Relaxed structures: F-43m GaSb(110) on F-43m YNiSb(110)

3 cells of GaSb(110) on 3 of YNiSb(110), with [1-1-2] along [1-1-2]; the film is strained by +3.3% and +3.3% in the plane and −1.6% along its normal. The learned potential PET-MAD placed the film on the substrate, for up to three pairs of terminations. DFT then relaxed up to 6 Å on each side of the interface, with the rest of the substrate held and the rest of the film rigid, and the same atoms of each slab alone.

The interface (33 Ga, 30 Ni, 63 Sb and 30 Y atoms), relaxed in r2SCAN+rVV10:
156
Lattice="4.4633 6.312 0 -8.9265 6.312 0 0 0 57.6" pbc="T T F"
Y -2.234 3.201 6.942
Y 2.229 3.201 6.942
Sb -6.695 6.377 6.882
Sb -2.231 6.377 6.882
Sb 2.232 6.377 6.882
Y -2.234 9.513 6.942
Ni -0.003 1.512 7.133
Ni -4.467 7.824 7.133
Ni -0.003 7.824 7.133
Sb -4.465 3.168 9.168
Sb -0.002 3.168 9.168
Ni -2.232 4.711 9.185
Ni 2.231 4.711 9.185
Y -4.463 6.306 9.191
Y 0.001 6.306 9.191
Sb -4.465 9.48 9.168
Ni -2.232 11.023 9.185
Y -4.463 12.618 9.191
Ni 0 1.578 11.417
Y -2.232 3.156 11.417
Y 2.232 3.156 11.417
Sb -6.695 6.312 11.417
Sb -2.232 6.312 11.417
Sb 2.232 6.312 11.417
Ni -4.463 7.89 11.417
Ni 0 7.89 11.417
Y -2.232 9.468 11.417
Y 0 0 13.649
Sb -4.463 3.156 13.649
Sb 0 3.156 13.649
Ni -6.695 4.734 13.649
Ni -2.232 4.734 13.649
Ni 2.232 4.734 13.649
Y -4.463 6.312 13.649
Y 0 6.312 13.649
Sb -4.463 9.468 13.649
Ni 0 1.578 15.881
Y -2.232 3.156 15.881
Y 2.232 3.156 15.881
Sb -6.695 6.312 15.881
Sb -2.232 6.312 15.881
Sb 2.232 6.312 15.881
Ni -4.463 7.89 15.881
Ni 0 7.89 15.881
Y -2.232 9.468 15.881
Y 0 0 18.112
Sb -4.463 3.156 18.112
Sb 0 3.156 18.112
Ni -6.695 4.734 18.112
Ni -2.232 4.734 18.112
Ni 2.232 4.734 18.112
Y -4.463 6.312 18.112
Y 0 6.312 18.112
Sb -4.463 9.468 18.112
Ni 0 1.578 20.344
Y -2.232 3.156 20.344
Y 2.232 3.156 20.344
Sb -6.695 6.312 20.344
Sb -2.232 6.312 20.344
Sb 2.232 6.312 20.344
Ni -4.463 7.89 20.344
Ni 0 7.89 20.344
Y -2.232 9.468 20.344
Ni 2.233 4.754 22.55
Y 0.002 0.011 22.578
Sb -4.455 3.154 22.563
Sb -0.022 3.167 22.559
Ni -6.694 4.739 22.565
Ni -2.231 4.739 22.58
Y -4.454 6.302 22.571
Y -0.009 6.321 22.585
Sb -4.46 9.459 22.555
Y 2.21 3.133 24.721
Ni -0.021 1.626 24.802
Y -2.255 3.199 24.826
Sb -6.691 6.284 24.812
Sb 2.233 6.318 24.8
Ni -4.474 7.833 24.807
Ni 0.027 7.882 24.809
Y -2.214 9.449 24.763
Sb -2.227 6.329 24.876
Sb -4.539 9.491 26.829
Ni 2.268 4.772 26.948
Y 0.022 0.094 27.012
Sb 0.046 3.372 26.962
Ni -2.298 11.02 26.995
Sb -4.526 3.235 27.065
Ni -2.231 4.81 27.105
Y -4.561 6.363 27.127
Y 0.132 6.503 27.143
Ga 2.813 5.492 29.138
Ga -2.81 3.764 29.223
Sb -2.127 6.481 29.233
Sb -0.73 2.061 29.443
Ga -3.946 8.547 29.355
Sb -3.201 11.1 29.386
Sb -5.663 7.761 31.33
Ga 0.941 2.823 31.413
Sb -4.316 3.369 31.374
Ga -0.603 7.052 31.403
Ga -6.309 5.165 31.544
Sb 1.581 5.443 31.457
Sb -0.578 2.325 33.532
Ga -2.773 3.91 33.489
Ga 3.19 6.031 33.523
Sb -2.091 6.546 33.534
Ga -4.234 8.212 33.517
Sb -3.5 10.823 33.519
Ga 0.96 2.899 35.638
Sb -4.282 3.413 35.639
Ga -6.479 5.003 35.638
Sb 1.669 5.516 35.639
Ga -0.528 7.107 35.638
Sb -5.77 7.62 35.639
Sb -0.563 2.361 37.764
Ga -2.76 3.951 37.763
Ga 3.191 6.055 37.763
Sb -2.051 6.569 37.764
Ga -4.248 8.159 37.763
Sb -3.538 10.777 37.764
Ga 0.96 2.899 39.889
Sb -4.282 3.413 39.889
Ga -6.479 5.003 39.889
Sb 1.669 5.516 39.889
Ga -0.528 7.107 39.889
Sb -5.77 7.62 39.889
Sb -0.563 2.361 42.015
Ga -2.76 3.951 42.014
Ga 3.191 6.055 42.014
Sb -2.051 6.569 42.015
Ga -4.248 8.159 42.014
Sb -3.538 10.777 42.015
Ga 0.96 2.899 44.139
Sb -4.282 3.413 44.14
Ga -6.479 5.003 44.139
Sb 1.669 5.516 44.14
Ga -0.528 7.107 44.139
Sb -5.77 7.62 44.14
Sb -0.544 2.364 46.275
Ga -2.75 3.952 46.263
Ga 3.201 6.056 46.263
Sb -2.032 6.572 46.275
Ga -4.238 8.16 46.263
Sb -3.519 10.78 46.275
Sb -4.307 3.397 48.378
Sb 1.644 5.501 48.378
Sb -5.794 7.605 48.378
Ga 0.942 2.887 48.46
Ga -6.497 4.991 48.46
Ga -0.546 7.095 48.46
Ga -2.333 4.086 49.98
Ga 3.618 6.19 49.98
Ga -3.821 8.294 49.98
Sb -0.394 2.406 50.724
Sb -1.881 6.614 50.724
Sb -3.369 10.822 50.724

The strained slab of F-43m GaSb(110) alone (33 Ga and 33 Sb atoms), relaxed in r2SCAN+rVV10:
66
Lattice="4.4633 6.312 0 -8.9265 6.312 0 0 0 35.84" pbc="T T F"
Sb -0.424 2.412 7.107
Sb -1.911 6.62 7.106
Sb -3.4 10.827 7.108
Ga -2.357 4.096 7.845
Ga 3.594 6.2 7.845
Ga -3.844 8.302 7.845
Ga 0.917 2.887 9.37
Sb -4.334 3.398 9.437
Ga -6.521 4.99 9.37
Sb 1.617 5.502 9.437
Ga -0.57 7.094 9.369
Sb -5.822 7.606 9.437
Sb -0.563 2.371 11.535
Sb -2.05 6.579 11.535
Sb -3.538 10.787 11.535
Ga -2.769 3.956 11.55
Ga 3.182 6.06 11.551
Ga -4.257 8.163 11.55
Ga 0.946 2.905 13.669
Sb -4.296 3.418 13.67
Ga -6.493 5.008 13.669
Sb 1.655 5.522 13.67
Ga -0.542 7.112 13.669
Sb -5.784 7.626 13.67
Sb -0.577 2.366 15.795
Ga -2.774 3.957 15.795
Ga 3.177 6.061 15.795
Sb -2.065 6.574 15.795
Ga -4.261 8.165 15.795
Sb -3.552 10.782 15.795
Ga 0.946 2.905 17.92
Sb -4.296 3.418 17.921
Ga -6.493 5.008 17.92
Sb 1.655 5.522 17.921
Ga -0.542 7.112 17.92
Sb -5.784 7.626 17.921
Sb -0.577 2.366 20.046
Ga -2.774 3.957 20.045
Ga 3.177 6.061 20.045
Sb -2.065 6.574 20.046
Ga -4.261 8.165 20.045
Sb -3.552 10.782 20.046
Ga 0.946 2.905 22.171
Sb -4.296 3.418 22.171
Ga -6.493 5.008 22.171
Sb 1.655 5.522 22.171
Ga -0.542 7.112 22.171
Sb -5.784 7.626 22.171
Sb -0.558 2.369 24.306
Ga -2.764 3.957 24.295
Ga 3.187 6.061 24.295
Sb -2.045 6.577 24.306
Ga -4.252 8.165 24.295
Sb -3.533 10.786 24.306
Sb -4.321 3.402 26.409
Sb 1.63 5.506 26.409
Sb -5.808 7.61 26.409
Ga 0.928 2.892 26.492
Ga -6.511 4.996 26.492
Ga -0.56 7.1 26.492
Ga -2.347 4.091 28.012
Ga 3.604 6.196 28.012
Ga -3.834 8.3 28.012
Sb -0.408 2.411 28.755
Sb -1.895 6.619 28.755
Sb -3.383 10.827 28.755
